Relaxed structures: Im-3m Ra(100) on C2/m Ta2Te3(20-1)

4 cells of Ra(100) on 3 of Ta2Te3(20-1), with [010] along [010]; the film is strained by +1.6% and −1.2% in the plane and +0.6% along its normal. The learned potential PET-MAD placed the film on the substrate, for up to three pairs of terminations. DFT then relaxed up to 6 Å on each side of the interface, with the rest of the substrate held and the rest of the film rigid, and the same atoms of each slab alone.

The interface (Ra20Ta24Te36), relaxed in r2SCAN+rVV10:
80
Lattice="-10.5572 0 0 -5.2786 -10.2702 0 0 0 38.4" pbc="T T F"
Te -12.316 -3.469 6.575
Te -8.797 -3.469 6.575
Te -5.278 -3.469 6.575
Te -10.561 -0.183 7.333
Te -7.042 -0.183 7.333
Te -3.523 -0.183 7.333
Te -14.076 -7.047 7.413
Te -10.557 -7.047 7.413
Te -7.038 -7.047 7.413
Ta -10.559 -4.421 8.521
Ta -7.04 -4.421 8.521
Ta -3.521 -4.421 8.521
Ta -8.8 -1.868 8.87
Ta -5.28 -1.868 8.87
Ta -1.762 -1.868 8.87
Ta -14.084 -9.2 9.241
Ta -10.565 -9.2 9.241
Ta -7.046 -9.2 9.241
Ta -12.319 -6.638 9.554
Ta -8.8 -6.638 9.554
Ta -5.28 -6.638 9.554
Te -12.315 -4.027 10.659
Te -8.796 -4.027 10.659
Te -5.277 -4.027 10.659
Te -10.562 -0.615 10.775
Te -7.043 -0.615 10.775
Te -3.524 -0.615 10.775
Te -14.076 -7.568 11.499
Te -10.557 -7.568 11.499
Te -7.038 -7.568 11.499
Te -10.557 -3.085 13.921
Te -7.038 -3.085 13.921
Te -3.519 -3.085 13.921
Te -14.065 -9.977 14.63
Te -10.557 -10.002 14.622
Te -7.048 -9.978 14.628
Te -12.311 -6.641 14.776
Te -8.802 -6.641 14.777
Te -5.28 -6.646 14.78
Ta -12.322 -4.033 15.861
Ta -8.791 -4.034 15.863
Ta -5.281 -4.027 15.893
Ta -10.556 -1.382 16.137
Ta -7.059 -1.417 16.127
Ta -3.501 -1.415 16.125
Ta -12.28 -8.754 16.592
Ta -8.835 -8.755 16.591
Ta -5.279 -8.788 16.581
Ta -10.557 -6.18 16.928
Ta -7.046 -6.168 16.897
Ta -3.514 -6.169 16.893
Te -10.557 -3.486 17.939
Te -7.086 -3.517 17.999
Te -3.473 -3.515 17.997
Te -5.281 -0.289 17.995
Te -8.76 -0.187 18.053
Te -1.8 -0.189 18.05
Te -5.278 -7.156 18.846
Te -12.344 -7.088 18.927
Te -8.773 -7.091 18.93
Ra -5.277 -4.386 20.813
Ra -5.283 -9.975 20.952
Ra -10.577 -9.377 21.11
Ra -10.568 -4.812 21.056
Ra -13.339 -7.093 23.838
Ra -7.794 -7.1 23.828
Ra -7.906 -2.014 23.944
Ra -2.674 -2.006 23.944
Ra -10.569 -9.689 26.354
Ra -5.29 -9.689 26.354
Ra -10.569 -4.554 26.354
Ra -5.29 -4.554 26.354
Ra -13.209 -7.108 29.07
Ra -7.931 -7.108 29.07
Ra -7.931 -1.973 29.07
Ra -2.652 -1.973 29.07
Ra -10.56 -9.668 31.988
Ra -5.282 -9.668 31.988
Ra -10.56 -4.533 31.988
Ra -5.282 -4.533 31.988

The strained slab of Im-3m Ra(100) alone (Ra20), relaxed in r2SCAN+rVV10:
20
Lattice="-10.5572 0 0 -5.2786 -10.2702 0 0 0 25.6" pbc="T T F"
Ra -10.584 -9.687 7.431
Ra -5.251 -9.686 7.43
Ra -10.531 -4.545 7.429
Ra -5.31 -4.546 7.428
Ra -13.2 -7.101 10.236
Ra -7.92 -7.131 10.236
Ra -7.92 -1.983 10.248
Ra -2.642 -1.984 10.224
Ra -10.561 -9.687 12.813
Ra -5.283 -9.687 12.813
Ra -10.561 -4.552 12.813
Ra -5.283 -4.552 12.813
Ra -13.202 -7.106 15.528
Ra -7.923 -7.106 15.528
Ra -7.923 -1.971 15.528
Ra -2.645 -1.971 15.528
Ra -10.553 -9.666 18.447
Ra -5.274 -9.666 18.447
Ra -10.553 -4.531 18.447
Ra -5.274 -4.531 18.447
